Relaxed structures: Mg3Sn on amorphous HfO2

The learned potential PET-MAD made the oxide and the electrode by melting and quenching. DFT then relaxed the atoms toward forces of 0.1 eV/Å.

A periodic stack of oxide and electrode (Hf42Mg38O84Sn12), relaxed in r2SCAN:
176
Lattice="10.5 0 0 0 10.5 0 0 0 26.7284" pbc="T T T"
Hf 5.37 0.371 0.14
O 8.74 3.114 0.106
Hf 3.805 5.82 0.125
O 0.021 10.116 0.193
Hf 2.103 0.459 0.452
O 6.621 9.303 0.804
O 1.219 2.388 0.883
Hf 6.776 7.098 0.883
O 10.445 7.699 1.279
O 5.487 5.729 1.478
O 3.887 10.273 1.454
O 0.211 4.77 1.563
O 8.719 0.598 1.798
O 3.103 4.8 1.808
O 3.351 7.335 1.852
O 6.045 1.258 2.029
O 1.567 10.047 2.217
O 8.176 6.45 2.332
Hf 10.11 9.483 2.294
Hf 1.626 3.606 2.538
Hf 10.148 6.257 2.834
Hf 6.663 9.837 2.801
O 5.975 7.831 2.857
Hf 3.229 9.063 3.04
Hf 4.389 5.998 3.146
O 8.343 8.804 3.199
O 2.721 1.948 3.3
Hf 4.707 1.93 3.367
O 0.14 2.498 3.426
Hf 8.727 1.836 3.527
O 4.691 3.927 3.729
O 0.461 7.941 3.734
O 7.813 3.505 3.898
O 4.869 10.246 3.896
O 10.044 0.125 4.104
O 1.171 5.031 4.05
Hf 7.505 7.228 4.283
O 3.663 7.518 4.412
O 7.423 0.428 4.51
Hf 1.237 1.209 4.698
O 9.011 5.923 4.679
O 2.206 9.852 4.69
O 5.882 5.987 4.842
O 5.251 1.958 5.267
O 6.387 8.471 5.545
O 9.199 2.126 5.6
Hf 0.795 8.588 5.637
Hf 8.653 4.114 5.668
Hf 5.211 3.999 5.771
O 1.738 2.722 5.944
O 9.322 8.664 5.915
Hf 5.697 0.023 5.985
O 3.656 5.239 5.985
Hf 8.963 0.109 6.121
Hf 1.598 4.805 6.06
Hf 4.712 7.391 6.143
O 0.552 0.198 6.445
O 1.488 6.919 6.479
O 6.997 4.245 6.73
O 4.276 9.296 6.701
O 10.233 4.518 6.853
O 7.28 0.239 7.22
Mg 1.421 1.493 7.814
Sn 4.364 2.177 8.391
Mg 1.85 6.891 8.491
Mg 3.866 9.672 8.629
Mg 6.358 4.362 8.711
Mg 10.381 3.944 8.83
Mg 6.92 0.864 9.144
Sn 4.757 6.828 9.16
Sn 1.068 9.39 9.564
Mg 2.927 4.316 9.723
Mg 9.968 1.196 10.324
Mg 2.565 1.146 10.802
Sn 8.071 3.481 10.763
Mg 6.375 8.874 11.043
Mg 3.147 8.223 11.293
Mg 5.065 2.81 11.424
Mg 6.037 5.644 11.57
Mg 0.943 3.389 12.054
Mg 7.384 1.052 12.307
Mg 10.311 8.836 12.316
Sn 4.466 0.18 12.787
Mg 3.478 4.969 13.081
Sn 7.869 7.3 13.125
Sn 10.046 1.128 13.491
Mg 8.886 4.55 13.468
Mg 5.009 7.746 13.696
Sn 2.014 7.587 13.85
Mg 2.018 1.789 14.716
Mg 8.196 9.678 14.696
Sn 1.127 4.739 14.769
Mg 5.971 4.958 14.795
Mg 5.014 2.109 14.863
Mg 9.825 7.019 15.167
Mg 7.984 2.21 15.371
Mg 0.616 9.681 15.505
Mg 3.64 9.785 15.63
Mg 3.65 6.615 16.14
Mg 6.7 7.61 16.226
Sn 6.293 0.151 16.669
Sn 8.22 4.898 16.673
Mg 2.998 3.679 16.995
Mg 10.483 3.088 17.172
Mg 5.98 3.24 17.536
Mg 8.986 0.005 17.745
Mg 1.744 0.839 17.813
Sn 2.054 8.452 18.13
Mg 0.509 5.912 18.153
Mg 4.947 8.843 18.518
Mg 6.537 6.188 18.955
Mg 3.592 6.048 19.053
O 5.989 2.386 19.331
O 8.475 0.162 19.736
Hf 6.564 0.699 20.221
Hf 4.267 3.055 20.18
O 0.165 5.56 20.167
O 5.809 9.333 20.29
O 7.671 7.002 20.408
Hf 1.095 3.729 20.564
O 3.009 4.777 20.569
O 5.036 6.74 20.555
O 2.493 2.208 20.723
Hf 10.089 0.302 20.868
O 10.27 2.276 21.229
O 4.745 1.179 21.261
O 1.502 10.181 21.262
Hf 9.294 6.362 21.373
O 5.347 4.163 21.581
O 9.91 8.632 21.613
Hf 6.364 7.967 21.66
O 7.194 1.67 21.937
O 8.597 4.556 21.879
Hf 3.032 0.702 22.095
Hf 4.088 5.786 22.094
Hf 1.366 8.441 22.377
Hf 7.008 3.604 22.523
O 2.324 6.693 22.518
O 1.028 3.932 22.632
O 7.092 9.654 22.727
O 9.697 0.471 22.86
O 7.988 7.253 23.03
O 10.395 6.501 23.148
O 3.13 9.347 23.072
O 5.01 7.361 23.177
Hf 10.096 2.512 23.373
Hf 8.989 9.071 23.588
O 2.659 1.782 23.657
O 3.489 4.673 23.666
Hf 6.778 0.823 23.901
Hf 1.479 5.404 24.028
O 8.129 2.506 24.085
O 5.584 2.591 24.058
O 7.113 4.868 24.119
O 0.565 8.9 24.109
O 9.95 4.282 24.53
Hf 8.805 6.086 24.619
Hf 4.032 8.409 24.737
Hf 3.706 3.006 24.841
O 5.274 10.083 24.96
O 8.273 10.43 24.975
O 0.043 1.896 25.311
O 2.629 6.893 25.364
O 9.092 7.973 25.361
O 2.128 4.17 25.707
Hf 6.941 3.738 25.761
O 0.25 6.074 25.778
O 2.445 9.357 25.995
O 6.805 1.599 26.141
O 4.967 4.237 26.128
Hf 0.631 8.098 26.06
O 5.107 7.33 26.197
O 3.714 1.563 26.374
Hf 0.175 3.839 26.45
O 7.679 5.689 26.378
Hf 9.002 1.088 26.451

A periodic stack of oxide and electrode (Hf42Mg38O84Sn12), relaxed in r2SCAN:
176
Lattice="10.5 0 0 0 10.5 0 0 0 26.3039" pbc="T T T"
O 0.524 1.069 0.09
O 9.059 8.025 0.208
O 6.428 9.027 0.221
Hf 7.171 0.413 0.343
Hf 4.986 3.448 0.35
O 4.179 1.363 0.46
Hf 2.425 7.449 0.759
O 3.656 9.157 0.802
O 6.833 2.322 0.898
O 0.827 5.789 0.926
O 8.86 0.09 1.342
O 6.583 7.01 1.813
O 9.437 3.419 1.885
Hf 10.402 1.415 1.973
Hf 5.239 8.601 1.973
O 2.093 0.698 2.104
O 3.783 3.258 2.051
O 6.008 4.424 2.093
O 1.211 8.347 2.074
Hf 9.657 8.58 2.092
O 6.019 0.043 2.199
O 3.788 7.101 2.256
Hf 4.057 1.288 2.507
O 9.201 6.524 2.582
Hf 10.466 4.993 2.657
Hf 4.169 5.162 2.701
Hf 7.404 3.176 2.755
O 10.426 10.311 3.172
O 2.037 5.083 3.329
O 8.105 8.732 3.307
O 8.534 1.596 3.644
O 3.847 10.011 3.617
O 0.556 2.492 3.714
Hf 1.773 9.533 3.7
O 5.945 2.011 3.848
Hf 7.326 6.74 3.77
O 5.836 8.331 4.003
Hf 7.278 10.48 3.988
O 8 4.678 4.069
O 0.291 7.943 4.31
O 3.374 2.218 4.42
O 5.412 5.707 4.404
O 2.833 8.076 4.847
Hf 1.883 3.449 4.947
O 0.119 5.001 4.902
Hf 10.009 1.345 5.229
Hf 1.577 6.549 5.198
O 8.74 10.222 5.436
O 8.46 7.02 5.495
Hf 4.553 8.971 5.465
O 0.925 10.213 5.473
O 6.068 10.486 5.559
Hf 4.859 1.668 5.655
O 2.892 5.078 5.852
Hf 8.738 4.815 6.04
Hf 9.769 8.547 5.985
O 1.156 2.223 6.269
O 9.049 2.847 6.292
O 3.711 0.155 6.388
Hf 4.927 5.349 6.365
O 6.882 5.047 6.729
O 4.84 7.434 6.733
O 0.74 7.262 6.808
O 4.799 3.209 6.86
Mg 1.882 0.495 7.047
Mg 9.559 2.58 8.353
Sn 9.969 10.104 8.633
Mg 6.912 5.456 8.731
Mg 1.082 7.157 8.739
Mg 5.086 7.766 8.72
Mg 4.693 2.963 8.963
Sn 1.317 4.202 9.376
Mg 1.962 0.509 9.97
Mg 9.37 5.558 10.041
Mg 3.96 5.521 10.202
Sn 7.469 3.207 10.349
Sn 2.986 8.338 10.571
Mg 7.494 8.164 10.893
Mg 8.693 0.72 11.1
Mg 0.12 8.859 11.17
Mg 2.772 2.915 11.437
Mg 1.436 5.884 11.736
Mg 6.789 5.427 12.043
Mg 9.994 3.505 12.176
Mg 3.713 0.148 12.395
Mg 5.622 2.578 12.556
Mg 4.891 7.741 12.556
Sn 0.791 0.825 12.743
Sn 6.504 10.21 12.794
Sn 9.452 6.897 12.941
Sn 3.874 5.034 13.226
Mg 1.875 8.294 13.53
Mg 9.137 9.641 13.896
Mg 2.589 2.641 14.377
Sn 7.781 4.06 14.362
Mg 0.691 5.135 14.613
Mg 6.958 7.043 14.688
Mg 10.064 2.337 15.128
Mg 4.585 9.364 15.165
Mg 6.855 1.378 15.289
Mg 5.093 4.3 15.683
Mg 1.633 10.413 15.715
Mg 3.031 6.694 15.936
Sn 4.132 1.558 16.599
Sn 9.121 10.492 16.619
Mg 7.939 4.89 17.143
Mg 2.202 3.681 17.365
Mg 5.573 6.978 17.523
Mg 6.435 9.874 17.62
Sn 3.383 9.024 17.898
Mg 5.428 3.84 18.604
Mg 0.477 10.198 18.589
Mg 8.774 7.684 18.823
O 1.977 2.87 19.216
O 6.791 10.262 19.546
Hf 3.258 1.279 19.611
O 5.111 2.179 19.744
O 9.258 2.586 19.794
O 10.316 8.675 19.808
Mg 1.768 7.982 19.983
Hf 7.446 1.623 20.103
Hf 8.475 4.636 20.119
O 0.898 0.649 20.357
O 4.932 4.731 20.365
O 8.184 6.638 20.458
Hf 0.547 2.702 20.619
O 10.417 4.726 20.734
O 2.155 6.268 20.873
Hf 5.461 9.629 20.911
O 3.669 10.279 20.919
O 5.609 7.569 20.996
O 7.21 3.437 21.151
Hf 4.075 6.212 21.363
Hf 10.272 9.84 21.575
O 8.669 0.681 21.742
O 6.074 1.103 21.727
O 3.174 2.433 21.739
Hf 5.101 3.147 21.666
O 1.253 8.288 22.007
Hf 0.301 6.245 22.072
Hf 7.341 7.239 22.242
O 9.041 8.433 22.468
O 0.601 2.429 22.626
O 8.793 5.583 22.725
O 3.886 4.653 22.752
O 6.311 9.202 22.759
O 6.182 5.785 23.108
O 3.852 7.336 23.186
O 1.252 5.075 23.293
Hf 7.294 1.201 23.357
O 6.167 2.956 23.504
Hf 2.367 3.234 23.503
O 0.297 10.112 23.599
Hf 7.613 4.426 23.95
Hf 2.134 8.281 23.895
O 8.653 2.641 24.018
O 0.194 7.196 24.123
O 7.562 7.809 24.427
O 2.168 1.476 24.518
Hf 10.456 1.602 24.457
O 3.539 9.663 24.482
Hf 4.407 5.668 24.558
Hf 9.403 8.765 24.576
Hf 5.436 9.029 24.58
O 6.112 0.46 24.839
O 8.64 0.209 24.896
O 0.613 3.486 25.104
O 3.695 3.788 25.107
O 2.494 6.556 25.199
Hf 0.336 5.404 25.288
O 8.768 5.4 25.479
O 5.258 7.221 25.548
O 6.242 4.87 25.557
O 1.431 8.919 25.773
Hf 2.517 0.272 26.114
Hf 7.244 6.788 26.196

A periodic stack of oxide and electrode (Hf42Mg38O84Sn12), relaxed in r2SCAN:
176
Lattice="10.5 0 0 0 10.5 0 0 0 25.8994" pbc="T T T"
O 6.221 0.8 0.037
O 0.889 0.569 0.165
Hf 0.988 4.173 0.356
O 7.583 2.986 0.618
Hf 5.746 9.491 0.891
O 9.331 6.196 1.074
O 4.544 2.733 1.245
O 6.814 5.464 1.179
O 1.568 6.076 1.208
O 10.073 3.052 1.278
O 7.053 7.972 1.498
O 3.794 0.103 1.558
O 4.169 6.255 1.585
O 1.802 8.979 1.599
Hf 10.137 0.898 1.662
O 9.611 9.315 1.737
Hf 6.351 1.867 1.763
Hf 0.22 7.59 1.919
O 2.231 3.721 1.992
Hf 8.431 4.387 1.972
O 7.057 10.46 2.221
O 1.351 1.073 2.721
Hf 5.911 6.69 2.663
O 4.867 8.575 2.681
Hf 3.302 2.124 2.905
O 7.916 2.574 3.047
Hf 2.915 5.381 3.022
Hf 3.042 9.259 3.12
O 5.252 1.538 3.444
O 2.103 7.335 3.352
Hf 8.201 9.306 3.385
O 9.619 4.928 3.526
O 6.945 5.059 3.592
O 9.557 0.433 3.733
O 9.858 7.667 3.784
O 4.113 3.828 3.861
O 7.248 7.648 4.103
O 3.289 0.439 4.325
O 4.618 6.237 4.352
O 1.633 5.288 4.616
Hf 0.918 0.783 4.794
O 1.912 2.607 4.8
Hf 8.398 6.051 4.822
O 1.501 9.283 4.823
O 7.283 0.049 4.923
Hf 8.195 1.964 4.904
Hf 5.688 4.308 5.148
Hf 1.095 7.21 5.152
Hf 5.276 0.592 5.252
Hf 0.126 4.09 5.446
O 10.063 2.085 5.594
O 6.332 2.455 5.6
O 8.483 4.028 5.587
O 4.736 9.118 5.799
O 10.066 6.119 5.979
O 6.612 5.972 6.175
Hf 4.716 7.19 6.222
O 2.728 7.4 6.304
Mg 2.813 9.46 6.524
Hf 2.923 2.968 6.588
O 4.196 1.369 6.745
O 4.378 4.387 6.697
O 1.211 3.994 7.102
Sn 1.168 0.634 7.961
Mg 7.232 6.104 8.117
Mg 3.868 1.186 8.88
Mg 4.653 4.282 8.857
Mg 1.426 3.641 9.049
Sn 4.595 7.151 9.242
Sn 9.334 7.732 9.233
Mg 6.757 9.205 9.649
Mg 9.517 0.193 9.712
Mg 1.901 8.785 9.671
Mg 6.754 1.762 9.764
Mg 8.795 4.117 10.186
Mg 0.344 6.229 11.045
Mg 6.918 6.393 11.116
Mg 4.592 2.687 11.589
Mg 3.198 5.501 11.678
Mg 4.472 8.278 11.845
Sn 3.056 0.368 12.037
Mg 0.87 3.313 12.031
Mg 8.893 8.543 12.171
Sn 6.295 0.07 12.429
Sn 10.19 0.631 12.488
Mg 7.742 2.48 12.611
Mg 1.395 8.642 12.748
Sn 8.877 5.089 13.173
Sn 5.687 4.705 13.346
Mg 6.602 7.569 13.828
Mg 0.962 5.93 13.937
Sn 2.627 3.711 14.393
Mg 5.042 1.92 14.521
Mg 10.145 2.862 14.624
Mg 4.342 9.541 14.585
Mg 8.233 0.064 14.665
Mg 1.819 0.79 14.651
Mg 3.86 6.512 14.692
Mg 9.205 7.362 15.433
Mg 7.242 3.675 15.597
Sn 1.706 8.343 15.602
Sn 6.636 8.866 16.422
Sn 9.084 1.675 16.93
Mg 3.667 0.92 17.046
Mg 4.208 4.077 17.129
Mg 1.349 6.033 17.248
Mg 4.018 8.047 17.383
Mg 0.688 10.308 17.399
Mg 1.38 2.817 17.48
Mg 6.699 6.228 17.471
Mg 9.234 4.503 17.625
Mg 6.448 1.497 17.74
O 4.232 4.186 19.196
O 0.9 6.569 19.213
O 3.849 7.853 19.324
O 0.636 9.952 19.362
O 6.471 6.235 19.545
O 6.496 2.509 19.64
O 1.143 2.853 19.663
O 9.201 4.569 19.7
Hf 4.312 2.234 19.761
Hf 0.694 4.735 20.149
Hf 4.287 5.963 20.206
Hf 0.403 8.155 20.249
O 8.934 8.212 20.199
Hf 7.289 4.395 20.313
Hf 0.538 1.151 20.499
O 6.26 9.769 20.471
O 2.946 0.747 20.605
Hf 4.104 9.406 20.611
Hf 7.107 7.91 20.711
O 9.098 1.147 20.825
O 2.563 5.359 21.148
Hf 7.12 1.227 21.266
O 2.102 8.76 21.372
O 5.428 4.873 21.509
O 5.038 1.627 21.607
O 5.014 7.533 21.552
O 7.901 5.802 21.902
O 7.402 3.192 22.039
O 0.332 4.561 22.132
O 0.106 7.261 22.164
O 1.202 1.594 22.36
Hf 3.298 1.166 22.71
O 7.161 8.447 22.658
O 4.328 9.772 22.663
O 3.362 3.241 23.117
Hf 2.184 4.881 23.139
O 7.372 0.607 23.201
Hf 6.468 4.764 23.2
Hf 9.552 5.814 23.246
Hf 1.38 8.444 23.245
O 10.197 9.833 23.228
Hf 5.282 8.188 23.504
O 2.937 6.85 23.584
O 2.071 10.262 23.822
Hf 8.396 9.466 23.995
O 9.407 2.653 24.072
Hf 0.267 1.259 24.182
O 5.797 6.357 24.341
O 5.856 3.234 24.392
O 9.06 7.526 24.447
O 8.093 5.086 24.485
O 0.62 5.358 24.528
Hf 7.636 2.047 24.707
O 3.765 1.091 24.808
O 1.605 2.768 25.022
O 6.722 8.724 25.092
Hf 4.02 2.984 25.198
O 3.079 4.83 25.235
O 1.561 8.176 25.272
O 8.929 0.483 25.376
O 4.204 8.562 25.52
Hf 7.582 6.749 25.702
Hf 3.015 6.782 25.762
Hf 2.59 10.026 25.821

A periodic stack of oxide and electrode (Hf42Mg38O84Sn12), relaxed in r2SCAN:
176
Lattice="10.5 0 0 0 10.5 0 0 0 26.3208" pbc="T T T"
O 9.285 0.476 0.009
Hf 5.59 4.442 0.138
O 8.755 8.572 0.122
O 4.38 0.27 0.284
Hf 2.964 1.83 0.359
Hf 3.338 7.182 0.58
O 1.064 1.192 0.667
Hf 7.244 7.272 0.755
O 9.2 6.237 1.138
O 6.947 10.499 1.087
O 8.866 2.909 1.151
O 5.296 7.885 1.26
O 4.152 5.47 1.421
O 1.639 6.227 1.403
O 6.878 5.412 1.733
O 0.432 9.376 1.667
O 2.985 8.713 1.806
Hf 7.191 1.94 1.912
O 5.506 3.165 1.938
O 2.786 2.99 1.96
Hf 8.956 9.672 2.003
Hf 4.891 9.79 2.02
Hf 8.958 4.633 2.33
O 7.666 8.206 2.566
O 3.234 0.533 2.779
O 0.301 3.869 2.849
Hf 2.426 4.868 2.787
O 8.525 0.826 3.045
O 5.784 0.898 3.249
Hf 5.451 5.041 3.248
Hf 1.749 9.717 3.239
O 7.647 3.469 3.395
Hf 4.187 2.379 3.583
O 4.848 9.041 3.94
O 9.664 9.109 3.908
O 8.969 5.827 4.01
O 0.75 0.764 4.093
O 3.693 5.988 4.086
Hf 0.678 2.706 4.424
O 1.232 5.708 4.442
O 2.63 3.413 4.536
Hf 8.117 7.689 4.471
O 6.274 6.662 4.612
O 5.515 3.669 4.719
Hf 9.022 0.316 5.05
O 2.045 8.688 4.98
O 9.342 2.357 5.166
Hf 4.558 7.482 5.246
O 7.483 9.4 5.288
Hf 5.649 10.444 5.263
Hf 7.441 3.221 5.436
O 4.366 1.406 5.55
Hf 10.076 5.54 5.727
O 7.185 1.281 5.802
Hf 2.504 5.055 5.923
O 0.685 3.871 6.131
O 9.48 7.492 6.056
O 8.39 4.65 6.488
Hf 0.737 8.473 6.475
O 4.913 9.012 6.542
O 10.288 10.271 6.565
O 3.964 6.221 6.747
O 1.114 6.363 6.935
Mg 4.888 2.395 7.247
Mg 0.493 0.745 8.207
Mg 7.553 4.664 8.277
Sn 2.36 3.203 8.384
Mg 4.643 5.36 8.435
Mg 4.515 8.898 8.473
Mg 1.214 5.905 8.911
Sn 1.652 8.78 9.317
Sn 5.82 0.644 9.756
Sn 6.355 7.236 9.918
Mg 8.38 1.928 10.13
Mg 9.476 7.602 10.351
Sn 4.235 3.01 10.603
Sn 9.514 4.729 10.58
Mg 1.134 2.768 11.012
Mg 10.496 10.425 11.034
Mg 6.514 4.592 11.092
Mg 3.392 10.396 11.285
Mg 7.297 9.424 11.65
Mg 6.201 1.716 12.595
Mg 5.159 7.228 12.664
Mg 9.07 3.218 12.946
Mg 8.197 6.418 12.944
Sn 9.963 8.711 13.285
Mg 3.519 3.106 13.426
Mg 1.228 0.919 13.461
Mg 2.376 8.516 13.517
Sn 6.15 4.479 13.97
Mg 8.666 0.601 14.16
Sn 6.371 9.201 14.445
Mg 4.035 0.391 14.558
Mg 3.258 5.725 15.014
Mg 0.972 3.355 15.26
Mg 8.55 4.229 15.643
Mg 6.392 2.033 15.721
Mg 0.787 7.139 15.813
Mg 6.508 6.662 15.867
Mg 8.804 8.885 16.064
Mg 3.85 8.489 16.217
Mg 1.223 10.29 16.322
Mg 3.744 3.248 16.604
Mg 9.247 1.62 17.01
Sn 9.023 6.353 17.454
Sn 4.26 6.033 17.705
Mg 1.285 5.077 17.949
Mg 6.793 4.399 18.102
Sn 1.462 2.115 18.193
Mg 4.211 0.781 18.506
Mg 2.031 8.299 18.678
O 8.598 1.08 18.785
Mg 6.641 7.606 19
O 0.192 8.672 19.522
Hf 10.155 0.087 19.753
O 5.497 1.71 19.97
O 7.305 3.889 20.014
O 1.191 5.416 20.041
Hf 7.482 1.903 20.25
O 3.432 0.183 20.305
O 3.079 7.748 20.346
Hf 10.189 6.836 20.397
O 5.913 8.892 20.407
O 8.089 7.272 20.57
O 3.085 3.775 20.694
Hf 3.496 5.758 20.687
Hf 0.878 3.52 21.016
O 8.407 10.306 20.95
O 9.708 2.251 21.078
O 5.4 5.856 21.188
Hf 3.947 2.035 21.316
Hf 4.097 9.142 21.322
Hf 7.346 5.385 21.435
O 9.453 5.131 21.55
O 0.369 10.481 21.672
Hf 7.311 8.739 21.892
O 0.484 7.453 22.01
O 1.996 2.031 22.069
O 7.309 1.717 22.297
Hf 9.269 0.889 22.681
O 2.978 5.904 22.671
O 3.997 0.439 22.804
O 4.643 3.065 22.945
O 7.276 6.96 22.922
O 2.589 8.865 22.877
Hf 1.852 0.263 23.02
O 0.951 4.193 22.965
O 5.419 8.751 22.956
O 7.476 4.322 23.161
O 8.246 9.78 23.487
Hf 9.582 4.616 23.622
Hf 1.654 7.157 23.558
Hf 6.386 2.654 23.856
O 9.246 2.487 24.096
O 0.171 0.34 24.193
Hf 2.937 4.156 24.199
O 10.197 6.447 24.225
Hf 5.689 6.932 24.185
O 6.125 0.694 24.573
Hf 4.485 9.913 24.63
O 4.726 5.221 24.65
O 2.518 0.04 25.038
O 3.955 7.896 25.057
O 1.716 2.801 25.221
O 2.142 5.708 25.195
O 6.38 8.548 25.362
Hf 7.641 10.073 25.418
O 6.807 5.99 25.596
O 1.261 8.058 25.571
O 4.122 3.135 25.664
O 10.12 4.412 25.677
O 6.813 3.024 25.799
Hf 10.207 2.408 25.938
Hf 0.683 9.953 26.009
Hf 0.254 6.281 26.202

A periodic stack of oxide and electrode (Hf42Mg38O84Sn12), relaxed in r2SCAN:
176
Lattice="10.5 0 0 0 10.5 0 0 0 26.3424" pbc="T T T"
Hf 4.819 9.996 0.029
Hf 1.516 1.203 0.235
O 5.945 1.49 0.292
Hf 2.512 4.296 0.385
Hf 7.934 0.862 0.638
Hf 0.001 8.44 0.58
O 8.126 4.847 0.684
O 0.533 4.979 0.776
O 10.052 1.95 0.977
O 1.265 9.947 1.183
O 9.041 9.746 1.359
O 2.364 2.497 1.547
O 6.94 7.063 1.61
O 1.583 7.479 1.607
O 6.567 10.013 1.794
O 5.852 4.233 1.885
O 3.974 9.55 1.882
O 9.585 7.207 1.951
O 7.736 2.29 2.159
O 2.482 4.851 2.507
Hf 7.482 5.331 2.537
Hf 0.742 5.981 2.72
Hf 7.995 8.52 2.704
Hf 9.674 2.62 2.874
Hf 2.275 8.971 2.89
O 4.304 1.535 3.129
O 9.459 4.656 3.068
Hf 5.983 2.731 3.346
Hf 5.273 10.185 3.44
Hf 2.842 3.047 3.495
O 1.342 10.415 3.831
O 0.863 2.822 3.982
O 7.877 6.63 4.057
O 1.433 7.448 4.139
O 4.602 3.841 4.238
O 6.644 8.928 4.248
O 7.348 3.975 4.278
O 9.213 9.025 4.276
O 9.117 1.461 4.377
O 3.864 9.018 4.396
O 6.396 1.152 4.57
O 0.399 5.308 5.021
Hf 10.385 0.005 5.112
Hf 8.888 5.201 5.196
O 2.71 3.313 5.649
O 4.576 6.046 5.671
Hf 7.972 8.522 5.929
Hf 7.679 1.954 5.972
Hf 4.342 7.913 6.043
Hf 0.81 7.157 6.103
Hf 0.799 3.268 6.225
O 9.157 3.47 6.244
Hf 4.427 4.201 6.301
O 9.182 6.862 6.293
O 0.326 9.096 6.51
O 8.296 10.488 6.462
O 0.578 1.321 6.561
O 6.09 3.098 6.63
O 6.214 8.089 6.751
O 2.578 7.588 6.895
Mg 1.026 10.405 7.949
Mg 7.873 0.201 8.527
Mg 5.966 2.54 8.622
Sn 4.085 10.332 8.591
Mg 5.972 8.054 8.742
Mg 1.382 4.989 8.788
Mg 2.827 7.603 8.909
Sn 8.738 7.935 9.233
Sn 4.649 5.351 9.279
Mg 3.076 2.618 9.427
Sn 9.963 10.413 10.482
Mg 2.239 10.013 10.758
Mg 7.105 6.085 10.903
Mg 0.41 7.356 10.862
Mg 5.095 0.776 11.198
Mg 7.86 1.877 11.445
Mg 4.612 8.189 11.409
Mg 2.736 5.56 11.613
Mg 5.202 3.722 11.705
Mg 7.615 9.091 11.729
Mg 2.144 2.644 12.452
Sn 3.169 0.087 13.347
Mg 0.279 9.716 13.312
Sn 9.749 2.131 13.583
Mg 8.542 5.084 13.602
Sn 0.402 6.835 13.713
Mg 5.916 6.513 13.877
Mg 3.106 7.673 13.937
Mg 5.818 9.834 14.077
Mg 6.486 2.737 14.3
Mg 3.818 4.413 14.438
Sn 8.293 8.109 14.449
Mg 0.742 4.386 15.011
Mg 1.591 1.47 15.248
Mg 8.984 0.171 15.599
Sn 8.715 3.361 16.151
Mg 3.467 9.59 16.186
Mg 4.44 6.744 16.446
Sn 5.536 1.081 16.541
Mg 1.334 7.316 16.513
Mg 7.601 6.048 16.657
Mg 6.583 8.888 16.84
Mg 5.614 3.958 17.061
Sn 2.625 4.53 17.162
Sn 0.9 10.17 17.342
Mg 2.942 1.771 17.932
Mg 9.232 8.31 17.89
Mg 7.968 0.987 18.096
Mg 10.315 4.892 18.391
O 6.718 5.027 18.573
Mg 2.779 5.994 19.692
Hf 6.754 7.104 19.664
O 9.165 3.929 19.829
O 2.711 1.522 19.888
O 7.595 0.993 20.033
O 4.743 6.892 19.95
O 8.719 7.962 19.955
Hf 7.177 3.818 20.12
O 0.7 5.575 20.204
Hf 1.963 10.101 20.199
O 5.419 2.7 20.446
O 2.227 7.994 20.406
O 0.002 9.639 20.533
O 6.437 8.946 20.628
O 4.045 9.901 20.56
Hf 0.098 7.468 20.737
Hf 5.692 0.628 20.902
O 6.817 5.546 21.129
Hf 8.525 9.893 21.081
O 3.138 4.786 21.247
Hf 3.347 2.8 21.286
Hf 4.249 8.115 21.385
Hf 10.155 4.362 21.604
O 1.095 2.845 21.668
O 9.332 6.229 21.91
O 8.055 3.596 22.232
O 1.909 10.456 22.348
O 9.448 0.902 22.355
O 4.46 1.39 22.355
O 6.995 0.349 22.468
O 0.602 8.044 22.611
O 8.623 8.809 22.796
O 3.057 7.378 23.048
Hf 0.667 1.446 23.074
O 4.891 5.613 23.127
O 5.336 8.4 23.071
Hf 6.788 5.127 23.153
Hf 2.707 5.18 23.241
O 0.758 5.274 23.223
O 3.068 3.148 23.382
Hf 8.038 1.905 23.671
Hf 9.66 7.141 23.742
O 7.334 6.949 23.845
Hf 1.883 8.975 23.932
O 9.877 2.785 23.997
Hf 6.995 9.225 23.97
O 6.234 3.071 24.052
Hf 4.481 1.93 24.373
O 5.467 0.129 24.53
Hf 4.599 7.109 24.614
O 0.941 0.246 24.777
O 8.991 5.394 24.768
O 8.057 0.262 25.002
O 0.735 7.842 25.105
O 3.088 5.723 25.248
O 3.476 8.73 25.285
O 6.003 5.48 25.435
O 8.841 8.087 25.54
O 1.332 3.103 25.584
O 8.087 2.689 25.725
O 6.027 8.292 25.7
O 3.368 0.871 25.797
Hf 9.835 3.865 25.812
O 4.257 3.413 25.931
Hf 7.566 6.624 26.023
Hf 6.238 3.571 26.338
